Relaxed structures: P63/mmc MoS2(0001) on F-43m ZnTe(111)B

7 cells of MoS2(0001) on 4 of ZnTe(111)B, with [1-540] along [10-1]; the film is strained by +2.5% and +2.5% in the plane and −0.7% along its normal. The learned potential PET-MAD placed the film on the substrate, for up to three pairs of terminations. DFT then relaxed up to 6 Å on each side of the interface, with the rest of the substrate held and the rest of the film rigid, and the same atoms of each slab alone.

The interface (28 Mo, 56 S, 28 Te and 28 Zn atoms), relaxed in r2SCAN+rVV10:
140
Lattice="8.606 0 0 -4.303 7.453 0 0 0 60.48" pbc="T T F"
Te 4.305 0.005 7.239
Te -0.002 0.243 7.185
Zn 4.298 2.672 7.152
Te -1.947 3.61 7.181
Te 1.938 3.608 7.18
Zn -2.308 6.126 7.151
Zn 2.311 6.12 7.15
Zn 0.003 0.014 9.829
Zn -2.14 3.726 9.827
Zn 2.144 3.726 9.826
Zn 4.305 0.005 9.913
Te 4.303 4.972 10.724
Te 2.147 1.25 10.756
Te 6.461 1.249 10.754
Te 0 4.966 10.755
Zn 2.152 1.242 13.378
Zn 6.455 1.242 13.378
Zn 0 4.969 13.378
Zn 4.303 4.969 13.378
Te 0 2.484 14.256
Te 4.303 2.484 14.256
Te -2.151 6.211 14.256
Te 2.152 6.211 14.256
Zn 0 2.484 16.891
Zn 4.303 2.484 16.891
Zn -2.151 6.211 16.891
Zn 2.152 6.211 16.891
Te 0 0 17.77
Te 4.303 0 17.77
Te -2.151 3.726 17.77
Te 2.151 3.726 17.77
Zn 0 0 20.405
Zn 4.303 0 20.405
Zn -2.151 3.726 20.405
Zn 2.151 3.726 20.405
Te 2.152 1.242 21.283
Te 6.455 1.242 21.283
Te 0 4.969 21.283
Te 4.303 4.969 21.283
Zn 2.152 1.242 23.918
Zn 6.455 1.242 23.918
Zn 0 4.969 23.918
Zn 4.303 4.969 23.918
Te -0.003 2.474 24.798
Te 4.318 2.477 24.794
Te -2.146 6.208 24.798
Te 2.154 6.218 24.8
Zn -0.182 2.363 27.459
Zn 4.476 2.403 27.453
Zn -2.169 6.216 27.45
Zn 2.121 6.419 27.463
Te 2.147 3.722 27.952
Te 4.252 0.001 28.463
Te -2.135 3.763 28.463
Te 4.319 7.411 28.467
Zn 2.166 3.696 30.4
S -0.315 0.862 31.907
S 2.785 1.879 31.891
S 5.853 2.969 31.906
S 0.273 4.062 31.892
S 3.422 5.146 31.892
S -2.143 6.18 31.893
S 0.943 7.255 31.905
Mo 1.519 0.49 33.43
Mo 4.637 1.564 33.439
Mo -0.923 2.616 33.441
Mo 2.159 3.696 33.438
Mo 5.257 4.742 33.43
Mo -0.295 5.853 33.43
Mo 2.767 6.906 33.441
S 2.768 1.916 34.949
S 3.397 5.112 34.949
S -0.304 0.855 34.979
S 5.851 2.982 34.978
S 0.314 4.059 34.95
S -2.143 6.18 34.959
S 0.932 7.249 34.978
S 1.547 0.5 38.059
S 4.62 1.564 38.059
S -0.912 2.629 38.059
S 2.161 3.694 38.059
S 5.235 4.758 38.059
S -0.297 5.823 38.059
S 2.776 6.888 38.059
Mo -0.298 0.855 39.594
Mo 2.776 1.92 39.594
Mo 5.849 2.984 39.594
Mo 0.317 4.049 39.594
Mo 3.391 5.114 39.594
Mo -2.142 6.178 39.594
Mo 0.932 7.243 39.594
S 1.546 0.499 41.13
S 4.62 1.564 41.13
S -0.913 2.628 41.13
S 2.161 3.693 41.13
S 5.235 4.758 41.13
S -0.298 5.823 41.13
S 2.776 6.887 41.13
S -0.301 0.857 44.214
S 2.773 1.922 44.214
S 5.847 2.986 44.214
S 0.314 4.051 44.214
S 3.388 5.116 44.214
S -2.145 6.181 44.214
S 0.929 7.245 44.214
Mo 1.544 0.502 45.749
Mo 4.618 1.566 45.749
Mo -0.915 2.631 45.749
Mo 2.159 3.696 45.749
Mo 5.233 4.761 45.749
Mo -0.3 5.825 45.749
Mo 2.774 6.89 45.749
S -0.3 0.856 47.286
S 2.774 1.92 47.286
S 5.847 2.985 47.286
S 0.315 4.05 47.286
S 3.388 5.114 47.286
S -2.144 6.179 47.286
S 0.929 7.244 47.286
S 1.545 0.503 50.325
S 4.619 1.568 50.325
S -0.914 2.633 50.325
S 2.16 3.697 50.325
S 5.233 4.762 50.325
S -0.299 5.827 50.325
S 2.775 6.892 50.325
Mo -0.299 0.857 51.861
Mo 2.774 1.922 51.861
Mo 5.848 2.986 51.861
Mo 0.315 4.051 51.861
Mo 3.389 5.116 51.861
Mo -2.143 6.181 51.861
Mo 0.93 7.245 51.861
S 1.546 0.502 53.396
S 4.619 1.567 53.396
S -0.913 2.632 53.396
S 2.16 3.696 53.396
S 5.234 4.761 53.396
S -0.299 5.826 53.396
S 2.775 6.891 53.396

The strained slab of P63/mmc MoS2(0001) alone (28 Mo and 56 S atoms), relaxed in r2SCAN+rVV10:
84
Lattice="8.606 0 0 -4.303 7.453 0 0 0 34.56" pbc="T T F"
S -0.299 0.851 6.543
S 2.774 1.916 6.543
S 5.848 2.98 6.543
S 0.315 4.045 6.543
S 3.389 5.11 6.543
S -2.143 6.175 6.543
S 0.93 7.239 6.543
Mo 1.544 0.496 8.073
Mo 4.618 1.561 8.073
Mo -0.915 2.626 8.073
Mo 2.159 3.69 8.073
Mo 5.232 4.755 8.073
Mo -0.3 5.82 8.073
Mo 2.774 6.885 8.073
S -0.299 0.851 9.604
S 2.774 1.916 9.604
S 5.848 2.98 9.604
S 0.315 4.045 9.604
S 3.389 5.11 9.604
S -2.143 6.175 9.604
S 0.93 7.239 9.604
S 1.546 0.494 12.665
S 4.62 1.558 12.665
S -0.913 2.623 12.665
S 2.161 3.688 12.665
S 5.234 4.752 12.665
S -0.298 5.817 12.665
S 2.775 6.882 12.665
Mo -0.298 0.849 14.2
Mo 2.775 1.914 14.2
Mo 5.849 2.978 14.2
Mo 0.316 4.043 14.2
Mo 3.39 5.108 14.2
Mo -2.143 6.172 14.2
Mo 0.931 7.237 14.2
S 1.546 0.493 15.736
S 4.619 1.558 15.736
S -0.913 2.622 15.736
S 2.16 3.687 15.736
S 5.234 4.752 15.736
S -0.299 5.817 15.736
S 2.775 6.881 15.736
S -0.301 0.851 18.82
S 2.772 1.916 18.82
S 5.846 2.98 18.82
S 0.313 4.045 18.82
S 3.387 5.11 18.82
S -2.145 6.175 18.82
S 0.928 7.239 18.82
Mo 1.544 0.496 20.355
Mo 4.617 1.56 20.355
Mo -0.915 2.625 20.355
Mo 2.158 3.69 20.355
Mo 5.232 4.755 20.355
Mo -0.301 5.819 20.355
Mo 2.773 6.884 20.355
S -0.301 0.85 21.892
S 2.773 1.914 21.892
S 5.846 2.979 21.892
S 0.314 4.044 21.892
S 3.388 5.108 21.892
S -2.145 6.173 21.892
S 0.929 7.238 21.892
S 1.544 0.497 24.931
S 4.618 1.562 24.931
S -0.914 2.627 24.931
S 2.159 3.692 24.931
S 5.233 4.756 24.931
S -0.3 5.821 24.931
S 2.774 6.886 24.931
Mo -0.3 0.851 26.467
Mo 2.773 1.916 26.467
Mo 5.847 2.981 26.467
Mo 0.315 4.045 26.467
Mo 3.388 5.11 26.467
Mo -2.144 6.175 26.467
Mo 0.929 7.239 26.467
S 1.545 0.496 28.002
S 4.618 1.561 28.002
S -0.914 2.626 28.002
S 2.16 3.69 28.002
S 5.233 4.755 28.002
S -0.299 5.82 28.002
S 2.774 6.885 28.002

The interface (28 Mo, 56 S, 28 Te and 28 Zn atoms), relaxed in r2SCAN+rVV10:
140
Lattice="8.606 0 0 -4.303 7.453 0 0 0 64" pbc="T T F"
Te 6.228 3.832 7.024
Zn 6.445 3.729 9.414
Zn 2.162 3.821 10.656
Zn 0.097 7.396 10.65
Zn 4.229 7.4 10.661
Te 2.164 1.238 10.878
Te 6.462 1.397 10.889
Te -0.132 4.882 10.882
Te 4.439 4.893 10.921
Zn 2.154 1.243 13.609
Zn 6.456 1.25 13.583
Zn -0.005 4.965 13.578
Zn 4.31 4.966 13.595
Te 0 2.484 14.431
Te 4.303 2.484 14.431
Te -2.151 6.211 14.431
Te 2.152 6.211 14.431
Zn 0 2.484 17.066
Zn 4.303 2.484 17.066
Zn -2.151 6.211 17.066
Zn 2.152 6.211 17.066
Te 0 0 17.944
Te 4.303 0 17.944
Te -2.151 3.726 17.944
Te 2.151 3.726 17.944
Zn 0 0 20.579
Zn 4.303 0 20.579
Zn -2.151 3.726 20.579
Zn 2.151 3.726 20.579
Te 2.152 1.242 21.457
Te 6.455 1.242 21.457
Te 0 4.969 21.457
Te 4.303 4.969 21.457
Zn 2.152 1.242 24.092
Zn 6.455 1.242 24.092
Zn 0 4.969 24.092
Zn 4.303 4.969 24.092
Te 0 2.484 24.971
Te 4.303 2.484 24.971
Te -2.151 6.211 24.971
Te 2.152 6.211 24.971
Zn 0.003 2.46 27.611
Zn 4.304 2.486 27.605
Zn -2.171 6.222 27.611
Zn 2.172 6.228 27.611
Te 0.004 0 28.461
Te -2.13 3.734 28.481
Te 2.138 3.739 28.479
Te 0.001 7.434 28.486
Zn 4.307 0.596 31.043
Zn 2.667 3.436 31.033
Zn 5.95 3.43 31.038
Zn -4.295 7.451 31.088
Te 2.096 1.218 32.182
Te 6.523 1.206 32.181
Te 4.31 5.032 32.182
S 4.954 0.715 35.559
S -0.561 1.783 35.559
S 2.51 2.855 35.558
S 5.585 3.903 35.558
S 0.047 4.975 35.55
S 3.114 6.046 35.561
S -2.415 7.096 35.559
Mo 0.047 0.006 37.087
Mo 3.117 1.073 37.086
Mo 6.194 2.132 37.086
Mo 0.666 3.204 37.087
Mo 3.739 4.267 37.087
Mo -1.796 5.325 37.089
Mo 1.272 6.396 37.089
S 4.96 0.717 38.618
S -0.566 1.782 38.617
S 2.508 2.849 38.617
S 5.58 3.906 38.618
S 0.047 4.975 38.618
S 3.119 6.041 38.618
S -2.413 7.103 38.618
S 0.052 0.006 41.718
S 3.126 1.071 41.718
S 6.199 2.135 41.718
S 0.667 3.2 41.718
S 3.74 4.265 41.718
S -1.792 5.33 41.718
S 1.282 6.394 41.718
Mo 4.969 0.716 43.254
Mo -0.563 1.781 43.254
Mo 2.51 2.845 43.254
Mo 5.584 3.91 43.254
Mo 0.052 4.975 43.254
Mo 3.125 6.04 43.254
Mo -2.407 7.104 43.254
S 0.052 0.006 44.79
S 3.126 1.07 44.79
S 6.199 2.135 44.79
S 0.667 3.2 44.79
S 3.741 4.264 44.79
S -1.792 5.329 44.79
S 1.282 6.394 44.79
S 4.966 0.715 47.874
S -0.566 1.779 47.874
S 2.507 2.844 47.874
S 5.581 3.909 47.874
S 0.048 4.973 47.874
S 3.122 6.038 47.874
S -2.411 7.103 47.874
Mo 0.049 0.005 49.409
Mo 3.123 1.07 49.409
Mo 6.196 2.135 49.409
Mo 0.664 3.199 49.409
Mo 3.737 4.264 49.409
Mo -1.795 5.329 49.409
Mo 1.278 6.393 49.409
S 4.968 0.714 50.946
S -0.565 1.779 50.946
S 2.509 2.844 50.946
S 5.582 3.908 50.946
S 0.05 4.973 50.946
S 3.123 6.038 50.946
S -2.409 7.103 50.946
S 0.048 0.007 53.985
S 3.122 1.071 53.985
S 6.195 2.136 53.985
S 0.663 3.201 53.985
S 3.736 4.266 53.985
S -1.796 5.33 53.985
S 1.277 6.395 53.985
Mo 4.966 0.716 55.521
Mo -0.566 1.78 55.521
Mo 2.508 2.845 55.521
Mo 5.581 3.91 55.521
Mo 0.049 4.974 55.521
Mo 3.122 6.039 55.521
Mo -2.41 7.104 55.521
S 0.049 0.006 57.056
S 3.123 1.071 57.056
S 6.196 2.136 57.056
S 0.664 3.201 57.056
S 3.737 4.265 57.056
S -1.795 5.33 57.056
S 1.279 6.395 57.056
